Relaxed structures from a DFT study of these cases:
- a 2-atom Pt cluster on Ti(0001)
- a single Pt adatom on Ti(0001)
- a 3-atom Pt cluster on Ti(0001)
- a 4-atom Pt cluster on Ti(0001)
- a 5-atom Pt cluster on Ti(0001)
- a 6-atom Pt cluster on Ti(0001)

They can include metastable forms and reference structures, such as a clean host or a free molecule. Learned potentials proposed many of the starting structures, and made any amorphous part.

A slab (PtTi64, net moment 13.9 μB), relaxed in PBEsol with the first 32 atoms held:
65
Lattice="11.6044 0 0 5.8022 10.0497 0 0 0 25.1666" pbc="T T F"
Ti 0 0 1.982
Ti 2.901 0 1.982
Ti 5.802 0 1.982
Ti 8.703 0 1.982
Ti 1.45 2.512 1.982
Ti 4.352 2.512 1.982
Ti 7.253 2.512 1.982
Ti 10.154 2.512 1.982
Ti 2.901 5.025 1.982
Ti 5.802 5.025 1.982
Ti 8.703 5.025 1.982
Ti 11.604 5.025 1.982
Ti 4.352 7.537 1.982
Ti 7.253 7.537 1.982
Ti 10.154 7.537 1.982
Ti 13.055 7.537 1.982
Ti 2.901 1.675 4.273
Ti 5.802 1.675 4.273
Ti 8.703 1.675 4.273
Ti 11.604 1.675 4.273
Ti 4.352 4.187 4.273
Ti 7.253 4.187 4.273
Ti 10.154 4.187 4.273
Ti 13.055 4.187 4.273
Ti 5.802 6.7 4.273
Ti 8.703 6.7 4.273
Ti 11.604 6.7 4.273
Ti 14.506 6.7 4.273
Ti 7.253 9.212 4.273
Ti 10.154 9.212 4.273
Ti 13.055 9.212 4.273
Ti 15.956 9.212 4.273
Ti 7.26 2.442 6.633
Ti 13.054 2.536 6.621
Ti 4.43 2.556 6.633
Ti 10.091 2.551 6.639
Ti 5.746 5.06 6.632
Ti 8.769 5.055 6.633
Ti 7.255 7.449 6.633
Ti 13.059 7.537 6.637
Ti 8.728 10.036 6.616
Ti 17.386 10.042 6.622
Ti 2.883 4.986 6.695
Ti 11.636 4.992 6.698
Ti 4.378 7.576 6.695
Ti 10.138 7.57 6.693
Ti 11.567 10.048 6.695
Ti 14.55 10.043 6.697
Ti 7.254 4.185 8.683
Ti 2.93 1.689 8.753
Ti 5.821 1.682 8.83
Ti 8.692 1.679 8.831
Ti 11.586 1.685 8.769
Ti 4.371 4.195 8.831
Ti 10.144 4.193 8.831
Ti 5.804 6.677 8.833
Ti 8.706 6.678 8.829
Ti 11.621 6.71 8.787
Ti 14.49 6.707 8.783
Ti 7.253 9.178 8.753
Ti 13.053 9.191 8.788
Ti 13.059 4.139 8.886
Ti 10.11 9.234 8.883
Ti 15.997 9.232 8.884
Pt 1.472 0.822 10.513

A slab (PtTi64, net moment 13.9 μB), relaxed in PBEsol with the first 32 atoms held:
65
Lattice="11.6044 0 0 5.8022 10.0497 0 0 0 25.1666" pbc="T T F"
Ti 0 0 1.982
Ti 2.901 0 1.982
Ti 5.802 0 1.982
Ti 8.703 0 1.982
Ti 1.45 2.512 1.982
Ti 4.352 2.512 1.982
Ti 7.253 2.512 1.982
Ti 10.154 2.512 1.982
Ti 2.901 5.025 1.982
Ti 5.802 5.025 1.982
Ti 8.703 5.025 1.982
Ti 11.604 5.025 1.982
Ti 4.352 7.537 1.982
Ti 7.253 7.537 1.982
Ti 10.154 7.537 1.982
Ti 13.055 7.537 1.982
Ti 2.901 1.675 4.273
Ti 5.802 1.675 4.273
Ti 8.703 1.675 4.273
Ti 11.604 1.675 4.273
Ti 4.352 4.187 4.273
Ti 7.253 4.187 4.273
Ti 10.154 4.187 4.273
Ti 13.055 4.187 4.273
Ti 5.802 6.7 4.273
Ti 8.703 6.7 4.273
Ti 11.604 6.7 4.273
Ti 14.506 6.7 4.273
Ti 7.253 9.212 4.273
Ti 10.154 9.212 4.273
Ti 13.055 9.212 4.273
Ti 15.956 9.212 4.273
Ti 4.373 2.512 6.622
Ti 13.034 2.501 6.618
Ti 2.911 5.044 6.622
Ti 8.695 4.959 6.633
Ti 5.864 5.06 6.64
Ti 11.53 5.074 6.635
Ti 7.192 7.563 6.633
Ti 10.21 7.569 6.629
Ti 8.708 9.96 6.634
Ti 14.504 10.048 6.638
Ti 5.774 0.034 6.688
Ti 11.625 0.042 6.69
Ti 7.221 2.508 6.686
Ti 10.2 2.508 6.69
Ti 13.07 7.497 6.688
Ti 15.937 7.512 6.686
Ti 8.706 6.701 8.692
Ti 2.903 1.642 8.753
Ti 8.711 1.659 8.786
Ti 4.368 4.197 8.782
Ti 7.266 4.19 8.827
Ti 10.138 4.195 8.824
Ti 13.029 4.205 8.754
Ti 5.813 6.709 8.827
Ti 11.585 6.714 8.835
Ti 7.251 9.193 8.824
Ti 10.156 9.187 8.834
Ti 13.068 9.22 8.781
Ti 15.947 9.227 8.786
Ti 5.77 1.696 8.868
Ti 11.652 1.702 8.886
Ti 14.508 6.663 8.867
Pt 2.866 3.328 10.517

A slab (PtTi64, net moment 2.7 μB), relaxed in r2SCAN+rVV10 with the first 32 atoms held:
65
Lattice="11.712 0 0 5.856 10.1429 0 0 0 25.4" pbc="T T F"
Ti 0 0 2
Ti 2.928 0 2
Ti 5.856 0 2
Ti 8.784 0 2
Ti 1.464 2.535 2
Ti 4.392 2.535 2
Ti 7.32 2.535 2
Ti 10.248 2.535 2
Ti 2.928 5.072 2
Ti 5.856 5.072 2
Ti 8.784 5.072 2
Ti 11.712 5.072 2
Ti 4.392 7.607 2
Ti 7.32 7.607 2
Ti 10.248 7.607 2
Ti 13.176 7.607 2
Ti 2.928 1.691 4.313
Ti 5.856 1.691 4.313
Ti 8.784 1.691 4.313
Ti 11.712 1.691 4.313
Ti 4.392 4.226 4.313
Ti 7.32 4.226 4.313
Ti 10.248 4.226 4.313
Ti 13.176 4.226 4.313
Ti 5.856 6.762 4.313
Ti 8.784 6.762 4.313
Ti 11.712 6.762 4.313
Ti 14.64 6.762 4.313
Ti 7.32 9.297 4.313
Ti 10.248 9.297 4.313
Ti 13.176 9.297 4.313
Ti 16.104 9.297 4.313
Ti 0.005 0.003 6.781
Ti 5.853 0.001 6.78
Ti 8.784 -0.001 6.773
Ti 1.47 2.539 6.764
Ti 4.388 2.541 6.766
Ti 7.319 2.537 6.779
Ti 10.253 2.537 6.781
Ti 2.93 5.065 6.766
Ti 5.872 5.081 6.756
Ti 8.784 5.065 6.784
Ti 11.695 5.083 6.756
Ti 4.393 7.606 6.779
Ti 7.315 7.61 6.784
Ti 10.253 7.61 6.783
Ti 13.175 7.604 6.78
Ti 8.785 10.121 6.756
Ti 2.928 1.675 8.964
Ti 5.85 1.695 8.983
Ti 8.786 1.695 8.97
Ti 11.722 1.696 8.986
Ti 4.405 4.233 8.972
Ti 7.312 4.23 8.971
Ti 10.256 4.231 8.973
Ti 13.162 4.233 8.966
Ti 5.855 6.753 8.971
Ti 8.786 6.763 8.99
Ti 11.712 6.754 8.973
Ti 14.641 6.755 8.983
Ti 7.329 9.301 8.973
Ti 10.241 9.301 8.973
Ti 13.174 9.296 8.969
Ti 16.11 9.297 8.969
Pt 2.923 3.377 10.739

A slab (PtTi64, net moment 6.8 μB), relaxed in RPBE with the first 32 atoms held:
65
Lattice="11.8676 0 0 5.9338 10.2777 0 0 0 25.7376" pbc="T T F"
Ti 0 0 2.027
Ti 2.967 0 2.027
Ti 5.934 0 2.027
Ti 8.9 0 2.027
Ti 1.483 2.569 2.027
Ti 4.451 2.569 2.027
Ti 7.418 2.569 2.027
Ti 10.384 2.569 2.027
Ti 2.967 5.139 2.027
Ti 5.934 5.139 2.027
Ti 8.9 5.139 2.027
Ti 11.867 5.139 2.027
Ti 4.451 7.708 2.027
Ti 7.418 7.708 2.027
Ti 10.384 7.708 2.027
Ti 13.351 7.708 2.027
Ti 2.967 1.713 4.37
Ti 5.934 1.713 4.37
Ti 8.9 1.713 4.37
Ti 11.867 1.713 4.37
Ti 4.451 4.282 4.37
Ti 7.418 4.282 4.37
Ti 10.384 4.282 4.37
Ti 13.351 4.282 4.37
Ti 5.934 6.852 4.37
Ti 8.9 6.852 4.37
Ti 11.867 6.852 4.37
Ti 14.835 6.852 4.37
Ti 7.418 9.421 4.37
Ti 10.384 9.421 4.37
Ti 13.351 9.421 4.37
Ti 16.318 9.421 4.37
Ti 5.926 0.016 6.836
Ti 8.901 0 6.816
Ti 11.876 0.018 6.836
Ti 4.458 2.567 6.796
Ti 7.401 2.568 6.837
Ti 10.403 2.567 6.836
Ti 13.343 2.566 6.795
Ti 8.9 5.112 6.824
Ti 14.836 5.146 6.796
Ti 5.965 5.157 6.795
Ti 11.835 5.159 6.795
Ti 7.394 7.721 6.824
Ti 10.407 7.721 6.824
Ti 13.361 7.694 6.836
Ti 16.309 7.695 6.836
Ti 8.902 10.238 6.795
Ti 2.968 1.696 9.014
Ti 8.903 1.703 9.015
Ti 4.463 4.289 9.02
Ti 7.412 4.285 9.027
Ti 10.391 4.284 9.026
Ti 13.338 4.291 9.015
Ti 5.933 6.845 9.027
Ti 11.869 6.846 9.028
Ti 8.902 6.852 8.996
Ti 7.422 9.425 9.027
Ti 10.38 9.424 9.028
Ti 13.361 9.427 9.014
Ti 16.311 9.428 9.014
Ti 5.907 1.728 9.051
Ti 11.897 1.729 9.055
Ti 14.835 6.821 9.051
Pt 2.962 3.421 10.819

A slab (Pt2Ti64, net moment 13 μB), relaxed in PBEsol with the first 32 atoms held:
66
Lattice="11.6044 0 0 5.8022 10.0497 0 0 0 25.1666" pbc="T T F"
Ti 0 0 1.982
Ti 2.901 0 1.982
Ti 5.802 0 1.982
Ti 8.703 0 1.982
Ti 1.45 2.512 1.982
Ti 4.352 2.512 1.982
Ti 7.253 2.512 1.982
Ti 10.154 2.512 1.982
Ti 2.901 5.025 1.982
Ti 5.802 5.025 1.982
Ti 8.703 5.025 1.982
Ti 11.604 5.025 1.982
Ti 4.352 7.537 1.982
Ti 7.253 7.537 1.982
Ti 10.154 7.537 1.982
Ti 13.055 7.537 1.982
Ti 2.901 1.675 4.273
Ti 5.802 1.675 4.273
Ti 8.703 1.675 4.273
Ti 11.604 1.675 4.273
Ti 4.352 4.187 4.273
Ti 7.253 4.187 4.273
Ti 10.154 4.187 4.273
Ti 13.055 4.187 4.273
Ti 5.802 6.7 4.273
Ti 8.703 6.7 4.273
Ti 11.604 6.7 4.273
Ti 14.506 6.7 4.273
Ti 7.253 9.212 4.273
Ti 10.154 9.212 4.273
Ti 13.055 9.212 4.273
Ti 15.956 9.212 4.273
Ti 0.005 0.008 6.645
Ti 2.919 0.042 6.621
Ti 8.628 0.013 6.649
Ti 4.33 2.478 6.622
Ti 2.906 5.011 6.64
Ti 5.823 4.982 6.62
Ti 7.302 7.541 6.621
Ti 15.957 7.542 6.594
Ti 12.996 7.602 6.645
Ti 11.628 10.043 6.62
Ti 10.188 2.455 6.681
Ti 13.045 2.521 6.739
Ti 7.28 2.566 6.653
Ti 8.691 5.036 6.702
Ti 11.681 5.032 6.685
Ti 10.119 7.486 6.653
Ti 5.827 1.668 8.749
Ti 10.174 9.2 8.743
Ti 2.935 1.659 8.837
Ti 8.699 1.706 8.813
Ti 4.364 4.151 8.805
Ti 10.204 4.164 8.779
Ti 5.799 6.701 8.795
Ti 11.572 6.697 8.819
Ti 14.465 6.728 8.768
Ti 7.29 9.225 8.802
Ti 15.918 9.23 8.784
Ti 11.615 1.627 8.901
Ti 7.239 4.193 8.861
Ti 13.111 4.21 8.905
Ti 8.689 6.717 8.867
Ti 13.011 9.239 8.858
Pt 4.245 5.872 10.556
Pt 5.76 8.45 10.561

A slab (Pt2Ti64, net moment 13 μB), relaxed in PBEsol with the first 32 atoms held:
66
Lattice="11.6044 0 0 5.8022 10.0497 0 0 0 25.1666" pbc="T T F"
Ti 0 0 1.982
Ti 2.901 0 1.982
Ti 5.802 0 1.982
Ti 8.703 0 1.982
Ti 1.45 2.512 1.982
Ti 4.352 2.512 1.982
Ti 7.253 2.512 1.982
Ti 10.154 2.512 1.982
Ti 2.901 5.025 1.982
Ti 5.802 5.025 1.982
Ti 8.703 5.025 1.982
Ti 11.604 5.025 1.982
Ti 4.352 7.537 1.982
Ti 7.253 7.537 1.982
Ti 10.154 7.537 1.982
Ti 13.055 7.537 1.982
Ti 2.901 1.675 4.273
Ti 5.802 1.675 4.273
Ti 8.703 1.675 4.273
Ti 11.604 1.675 4.273
Ti 4.352 4.187 4.273
Ti 7.253 4.187 4.273
Ti 10.154 4.187 4.273
Ti 13.055 4.187 4.273
Ti 5.802 6.7 4.273
Ti 8.703 6.7 4.273
Ti 11.604 6.7 4.273
Ti 14.506 6.7 4.273
Ti 7.253 9.212 4.273
Ti 10.154 9.212 4.273
Ti 13.055 9.212 4.273
Ti 15.956 9.212 4.273
Ti 5.781 0.034 6.62
Ti 8.732 0.039 6.623
Ti 1.466 2.531 6.621
Ti 11.636 4.932 6.648
Ti 4.364 7.537 6.646
Ti 10.143 7.542 6.642
Ti 13.065 7.532 6.596
Ti 5.847 10.038 6.621
Ti 8.664 10.049 6.624
Ti 4.414 2.499 6.654
Ti 7.257 2.496 6.7
Ti 10.091 2.509 6.651
Ti 2.873 4.95 6.651
Ti 5.766 5.079 6.681
Ti 8.752 5.09 6.688
Ti 7.261 7.513 6.736
Ti 11.605 1.696 8.736
Ti 2.908 1.696 8.757
Ti 4.376 4.16 8.811
Ti 7.261 4.241 8.777
Ti 10.139 4.158 8.821
Ti 11.612 6.646 8.766
Ti 14.504 6.652 8.785
Ti 7.257 9.238 8.831
Ti 10.13 9.236 8.802
Ti 13.054 9.204 8.798
Ti 15.985 9.233 8.804
Ti 5.803 1.657 8.86
Ti 8.711 1.655 8.864
Ti 13.06 4.129 8.862
Ti 5.771 6.727 8.898
Ti 8.756 6.734 8.913
Pt 11.555 8.269 10.555
Pt 14.548 8.295 10.563

A slab (Pt2Ti64, net moment 5.7 μB), relaxed in r2SCAN+rVV10 with the first 32 atoms held:
66
Lattice="11.712 0 0 5.856 10.1429 0 0 0 25.4" pbc="T T F"
Ti 0 0 2
Ti 2.928 0 2
Ti 5.856 0 2
Ti 8.784 0 2
Ti 1.464 2.535 2
Ti 4.392 2.535 2
Ti 7.32 2.535 2
Ti 10.248 2.535 2
Ti 2.928 5.072 2
Ti 5.856 5.072 2
Ti 8.784 5.072 2
Ti 11.712 5.072 2
Ti 4.392 7.607 2
Ti 7.32 7.607 2
Ti 10.248 7.607 2
Ti 13.176 7.607 2
Ti 2.928 1.691 4.313
Ti 5.856 1.691 4.313
Ti 8.784 1.691 4.313
Ti 11.712 1.691 4.313
Ti 4.392 4.226 4.313
Ti 7.32 4.226 4.313
Ti 10.248 4.226 4.313
Ti 13.176 4.226 4.313
Ti 5.856 6.762 4.313
Ti 8.784 6.762 4.313
Ti 11.712 6.762 4.313
Ti 14.64 6.762 4.313
Ti 7.32 9.297 4.313
Ti 10.248 9.297 4.313
Ti 13.176 9.297 4.313
Ti 16.104 9.297 4.313
Ti 5.859 5.021 6.73
Ti 7.365 7.631 6.73
Ti 16.075 7.623 6.714
Ti 2.937 0.015 6.754
Ti 5.856 -0.001 6.778
Ti 8.773 0.016 6.757
Ti 1.465 2.535 6.799
Ti 4.382 2.52 6.753
Ti 7.338 2.547 6.795
Ti 10.26 2.521 6.786
Ti 2.951 5.082 6.775
Ti 8.765 5.081 6.793
Ti 11.73 5.068 6.786
Ti 10.248 7.585 6.795
Ti 13.158 7.608 6.758
Ti 5.86 10.118 6.774
Ti 5.867 6.756 8.879
Ti 11.719 1.647 9.005
Ti 2.948 1.678 8.96
Ti 5.859 1.698 8.963
Ti 8.791 1.681 8.977
Ti 4.409 4.197 8.981
Ti 7.296 4.244 9.005
Ti 10.249 4.225 8.96
Ti 13.217 4.242 9.005
Ti 8.758 6.773 9.004
Ti 11.725 6.76 8.977
Ti 14.647 6.78 8.975
Ti 7.354 9.297 8.983
Ti 10.242 9.29 8.964
Ti 13.18 9.295 8.958
Ti 16.091 9.284 8.972
Pt 4.405 5.93 10.731
Pt 5.846 8.437 10.73

A slab (Pt2Ti64, net moment 8.5 μB), relaxed in RPBE with the first 32 atoms held:
66
Lattice="11.8676 0 0 5.9338 10.2777 0 0 0 25.7376" pbc="T T F"
Ti 0 0 2.027
Ti 2.967 0 2.027
Ti 5.934 0 2.027
Ti 8.9 0 2.027
Ti 1.483 2.569 2.027
Ti 4.451 2.569 2.027
Ti 7.418 2.569 2.027
Ti 10.384 2.569 2.027
Ti 2.967 5.139 2.027
Ti 5.934 5.139 2.027
Ti 8.9 5.139 2.027
Ti 11.867 5.139 2.027
Ti 4.451 7.708 2.027
Ti 7.418 7.708 2.027
Ti 10.384 7.708 2.027
Ti 13.351 7.708 2.027
Ti 2.967 1.713 4.37
Ti 5.934 1.713 4.37
Ti 8.9 1.713 4.37
Ti 11.867 1.713 4.37
Ti 4.451 4.282 4.37
Ti 7.418 4.282 4.37
Ti 10.384 4.282 4.37
Ti 13.351 4.282 4.37
Ti 5.934 6.852 4.37
Ti 8.9 6.852 4.37
Ti 11.867 6.852 4.37
Ti 14.835 6.852 4.37
Ti 7.418 9.421 4.37
Ti 10.384 9.421 4.37
Ti 13.351 9.421 4.37
Ti 16.318 9.421 4.37
Ti 2.982 0.019 6.793
Ti 8.845 0.005 6.797
Ti 11.873 0.013 6.811
Ti 4.442 2.548 6.793
Ti 10.406 2.531 6.841
Ti 7.417 2.601 6.83
Ti 2.959 5.126 6.811
Ti 5.947 5.146 6.803
Ti 8.92 5.128 6.849
Ti 11.912 5.14 6.841
Ti 4.467 7.699 6.786
Ti 7.419 7.693 6.803
Ti 10.358 7.694 6.83
Ti 13.317 7.755 6.797
Ti 11.879 10.272 6.817
Ti 13.334 2.579 6.881
Ti 2.994 1.699 9.017
Ti 5.937 1.711 9.003
Ti 8.898 1.72 9.016
Ti 4.464 4.262 9.028
Ti 7.404 4.3 9.041
Ti 10.436 4.254 9.013
Ti 8.88 6.855 9.042
Ti 11.86 6.85 9.017
Ti 14.8 6.871 9.005
Ti 7.443 9.42 9.027
Ti 10.389 9.421 9.002
Ti 13.335 9.431 9.043
Ti 16.284 9.443 9.004
Ti 11.864 1.67 9.096
Ti 13.385 4.307 9.095
Ti 5.915 6.864 9.093
Pt 4.295 5.958 10.848
Pt 5.889 8.721 10.848

A slab (Pt3Ti64, net moment 12 μB), relaxed in PBEsol with the first 32 atoms held:
67
Lattice="11.6044 0 0 5.8022 10.0497 0 0 0 25.1666" pbc="T T F"
Ti 0 0 1.982
Ti 2.901 0 1.982
Ti 5.802 0 1.982
Ti 8.703 0 1.982
Ti 1.45 2.512 1.982
Ti 4.352 2.512 1.982
Ti 7.253 2.512 1.982
Ti 10.154 2.512 1.982
Ti 2.901 5.025 1.982
Ti 5.802 5.025 1.982
Ti 8.703 5.025 1.982
Ti 11.604 5.025 1.982
Ti 4.352 7.537 1.982
Ti 7.253 7.537 1.982
Ti 10.154 7.537 1.982
Ti 13.055 7.537 1.982
Ti 2.901 1.675 4.273
Ti 5.802 1.675 4.273
Ti 8.703 1.675 4.273
Ti 11.604 1.675 4.273
Ti 4.352 4.187 4.273
Ti 7.253 4.187 4.273
Ti 10.154 4.187 4.273
Ti 13.055 4.187 4.273
Ti 5.802 6.7 4.273
Ti 8.703 6.7 4.273
Ti 11.604 6.7 4.273
Ti 14.506 6.7 4.273
Ti 7.253 9.212 4.273
Ti 10.154 9.212 4.273
Ti 13.055 9.212 4.273
Ti 15.956 9.212 4.273
Ti 5.731 0.035 6.626
Ti 1.431 2.461 6.605
Ti 2.977 4.986 6.59
Ti 8.642 5.077 6.627
Ti 11.609 5.074 6.62
Ti 7.283 7.545 6.637
Ti 13.019 7.512 6.62
Ti 4.388 7.587 6.605
Ti 5.841 10.031 6.645
Ti 8.716 10.028 6.638
Ti 8.751 0.012 6.672
Ti 7.364 2.454 6.744
Ti 10.17 2.471 6.671
Ti 4.371 2.571 6.672
Ti 5.766 4.983 6.671
Ti 10.166 7.538 6.709
Ti 2.927 1.657 8.774
Ti 5.808 1.693 8.814
Ti 7.245 4.18 8.815
Ti 10.104 4.198 8.754
Ti 13.084 4.152 8.752
Ti 5.835 6.692 8.771
Ti 8.684 6.69 8.843
Ti 14.554 6.699 8.753
Ti 7.298 9.191 8.803
Ti 10.157 9.242 8.843
Ti 13.024 9.254 8.753
Ti 11.639 1.655 8.871
Ti 4.327 4.206 8.889
Ti 11.633 6.687 8.923
Ti 15.995 9.198 8.871
Ti 8.81 1.616 8.988
Pt 11.525 3.49 10.56
Pt 13.156 5.808 10.638
Pt 14.348 8.381 10.56

A slab (Pt3Ti64, net moment 11.8 μB), relaxed in PBEsol with the first 32 atoms held:
67
Lattice="11.6044 0 0 5.8022 10.0497 0 0 0 25.1666" pbc="T T F"
Ti 0 0 1.982
Ti 2.901 0 1.982
Ti 5.802 0 1.982
Ti 8.703 0 1.982
Ti 1.45 2.512 1.982
Ti 4.352 2.512 1.982
Ti 7.253 2.512 1.982
Ti 10.154 2.512 1.982
Ti 2.901 5.025 1.982
Ti 5.802 5.025 1.982
Ti 8.703 5.025 1.982
Ti 11.604 5.025 1.982
Ti 4.352 7.537 1.982
Ti 7.253 7.537 1.982
Ti 10.154 7.537 1.982
Ti 13.055 7.537 1.982
Ti 2.901 1.675 4.273
Ti 5.802 1.675 4.273
Ti 8.703 1.675 4.273
Ti 11.604 1.675 4.273
Ti 4.352 4.187 4.273
Ti 7.253 4.187 4.273
Ti 10.154 4.187 4.273
Ti 13.055 4.187 4.273
Ti 5.802 6.7 4.273
Ti 8.703 6.7 4.273
Ti 11.604 6.7 4.273
Ti 14.506 6.7 4.273
Ti 7.253 9.212 4.273
Ti 10.154 9.212 4.273
Ti 13.055 9.212 4.273
Ti 15.956 9.212 4.273
Ti 5.924 0.093 6.585
Ti 10.174 2.364 6.594
Ti 4.417 2.477 6.634
Ti 12.93 2.606 6.635
Ti 8.635 4.978 6.554
Ti 11.677 5.119 6.642
Ti 10.192 7.456 6.558
Ti 15.886 7.483 6.637
Ti 7.117 7.644 6.63
Ti 8.644 9.991 6.587
Ti 14.505 9.994 6.635
Ti 0.098 0.027 6.701
Ti 7.301 2.576 6.699
Ti 2.95 4.939 6.693
Ti 5.881 5.003 6.767
Ti 12.926 7.551 6.773
Ti 10.182 4.09 8.638
Ti 8.571 6.708 8.645
Ti 10.274 9.248 8.623
Ti 2.848 1.74 8.683
Ti 8.728 1.605 8.81
Ti 5.726 6.742 8.828
Ti 14.443 6.66 8.803
Ti 16.026 9.177 8.751
Ti 5.825 1.718 8.887
Ti 11.623 1.666 8.874
Ti 4.371 4.118 8.885
Ti 13.02 4.265 8.857
Ti 13.074 9.252 8.855
Ti 7.401 4.21 8.977
Ti 11.374 6.669 9.029
Ti 7.404 9.252 9.015
Pt 4.092 0.784 10.488
Pt 9.402 5.385 10.522
Pt 9.322 8.129 10.57

A slab (Pt3Ti64, net moment 8 μB), relaxed in r2SCAN+rVV10 with the first 32 atoms held:
67
Lattice="11.712 0 0 5.856 10.1429 0 0 0 25.4" pbc="T T F"
Ti 0 0 2
Ti 2.928 0 2
Ti 5.856 0 2
Ti 8.784 0 2
Ti 1.464 2.535 2
Ti 4.392 2.535 2
Ti 7.32 2.535 2
Ti 10.248 2.535 2
Ti 2.928 5.072 2
Ti 5.856 5.072 2
Ti 8.784 5.072 2
Ti 11.712 5.072 2
Ti 4.392 7.607 2
Ti 7.32 7.607 2
Ti 10.248 7.607 2
Ti 13.176 7.607 2
Ti 2.928 1.691 4.313
Ti 5.856 1.691 4.313
Ti 8.784 1.691 4.313
Ti 11.712 1.691 4.313
Ti 4.392 4.226 4.313
Ti 7.32 4.226 4.313
Ti 10.248 4.226 4.313
Ti 13.176 4.226 4.313
Ti 5.856 6.762 4.313
Ti 8.784 6.762 4.313
Ti 11.712 6.762 4.313
Ti 14.64 6.762 4.313
Ti 7.32 9.297 4.313
Ti 10.248 9.297 4.313
Ti 13.176 9.297 4.313
Ti 16.104 9.297 4.313
Ti 5.814 0.034 6.735
Ti 1.434 2.472 6.718
Ti 2.984 5.04 6.7
Ti 8.734 5.09 6.735
Ti 11.707 5.119 6.728
Ti 13.133 7.588 6.727
Ti 4.432 7.665 6.718
Ti 7.388 2.496 6.814
Ti 10.281 2.513 6.784
Ti 4.402 2.582 6.799
Ti 5.822 5.04 6.799
Ti 7.353 7.602 6.776
Ti 10.28 7.589 6.797
Ti 5.863 10.139 6.778
Ti 8.805 10.117 6.776
Ti 14.677 10.126 6.784
Ti 2.929 1.683 8.942
Ti 10.227 4.245 8.911
Ti 13.198 4.184 8.857
Ti 5.862 6.765 8.941
Ti 14.688 6.764 8.857
Ti 13.15 9.307 8.91
Ti 5.86 1.7 8.957
Ti 11.739 1.671 9.036
Ti 7.314 4.218 8.957
Ti 8.814 6.75 8.969
Ti 7.332 9.29 8.962
Ti 10.273 9.278 8.969
Ti 16.134 9.284 9.036
Ti 8.856 1.649 9.076
Ti 4.335 4.26 9.054
Ti 11.777 6.725 9.063
Pt 11.671 3.542 10.71
Pt 14.479 8.408 10.71
Pt 13.35 5.816 10.767

A slab (Pt3Ti64, net moment 10.5 μB), relaxed in RPBE with the first 32 atoms held:
67
Lattice="11.8676 0 0 5.9338 10.2777 0 0 0 25.7376" pbc="T T F"
Ti 0 0 2.027
Ti 2.967 0 2.027
Ti 5.934 0 2.027
Ti 8.9 0 2.027
Ti 1.483 2.569 2.027
Ti 4.451 2.569 2.027
Ti 7.418 2.569 2.027
Ti 10.384 2.569 2.027
Ti 2.967 5.139 2.027
Ti 5.934 5.139 2.027
Ti 8.9 5.139 2.027
Ti 11.867 5.139 2.027
Ti 4.451 7.708 2.027
Ti 7.418 7.708 2.027
Ti 10.384 7.708 2.027
Ti 13.351 7.708 2.027
Ti 2.967 1.713 4.37
Ti 5.934 1.713 4.37
Ti 8.9 1.713 4.37
Ti 11.867 1.713 4.37
Ti 4.451 4.282 4.37
Ti 7.418 4.282 4.37
Ti 10.384 4.282 4.37
Ti 13.351 4.282 4.37
Ti 5.934 6.852 4.37
Ti 8.9 6.852 4.37
Ti 11.867 6.852 4.37
Ti 14.835 6.852 4.37
Ti 7.418 9.421 4.37
Ti 10.384 9.421 4.37
Ti 13.351 9.421 4.37
Ti 16.318 9.421 4.37
Ti 5.88 0.017 6.786
Ti 8.928 0.017 6.839
Ti 10.384 2.538 6.839
Ti 13.33 2.541 6.785
Ti 4.463 2.609 6.847
Ti 3.002 5.119 6.784
Ti 5.907 5.108 6.847
Ti 8.858 5.177 6.786
Ti 11.873 5.167 6.799
Ti 7.436 7.704 6.82
Ti 10.388 7.706 6.835
Ti 13.329 7.689 6.799
Ti 16.332 7.742 6.785
Ti 5.949 10.269 6.795
Ti 8.914 10.264 6.82
Ti 7.495 2.525 6.867
Ti 2.97 1.702 8.998
Ti 5.959 1.71 9.011
Ti 7.432 4.263 9.011
Ti 10.347 4.292 8.995
Ti 13.36 4.255 9.025
Ti 8.905 6.84 9.033
Ti 5.945 6.856 8.997
Ti 14.863 6.86 9.024
Ti 7.438 9.41 9.002
Ti 10.398 9.424 9.033
Ti 13.326 9.45 8.996
Ti 11.898 1.691 9.068
Ti 4.416 4.303 9.081
Ti 11.883 6.843 9.103
Ti 16.353 9.407 9.069
Ti 8.959 1.681 9.165
Pt 11.749 3.472 10.838
Pt 14.737 8.644 10.838
Pt 13.378 5.982 10.907
